Relaxed crystal structures

Zr4GaC2 (Cmcm), relaxed in r2SCAN:
{"group": "Cmcm", "cell": {"a": 3.424, "b": 11.355, "c": 11.876}, "sites": [["Zr", "4a", 0, 0, 0], ["Zr", "4c", 0, 0.4239, 0.25], ["Zr", "8f", 0, 0.2621, 0.6068], ["Ga", "4c", 0, 0.1102, 0.25], ["C", "8f", 0, 0.3637, 0.0601]]}

Zr4GaC2 (P63/mmc), relaxed in r2SCAN:
{"group": "P6_3/mmc", "cell": {"a": 3.333, "c": 24.956}, "sites": [["Zr", "4f", "1/3", "2/3", 0.0575], ["Zr", "4e", 0, 0, 0.1584], ["Ga", "2c", "1/3", "2/3", 0.25], ["C", "4f", "2/3", "1/3", 0.1085]]}

ZrNb3Al2C2 (P3m1), relaxed in r2SCAN:
{"group": "P3m1", "cell": {"a": 3.148, "c": 14.135}, "sites": [["Zr", "1a", 0, 0, 0], ["Nb", "1a", 0, 0, 0.3284], ["Nb", "1b", "1/3", "2/3", 0.5026], ["Nb", "1b", "1/3", "2/3", 0.8179], ["Al", "1a", 0, 0, 0.6598], ["Al", "1b", "1/3", "2/3", 0.1703], ["C", "1c", "2/3", "1/3", 0.4152], ["C", "1c", "2/3", "1/3", 0.9039]]}

Zr5C3As2 (R-3m), relaxed in r2SCAN:
{"group": "R-3m", "cell": {"a": 3.46, "c": 45.658}, "sites": [["Zr", "3a", 0, 0, 0], ["Zr", "6c", 0, 0, 0.1944], ["Zr", "6c", 0, 0, 0.277], ["C", "3b", 0, 0, 0.5], ["C", "6c", 0, 0, 0.3636], ["As", "6c", 0, 0, 0.0979]]}
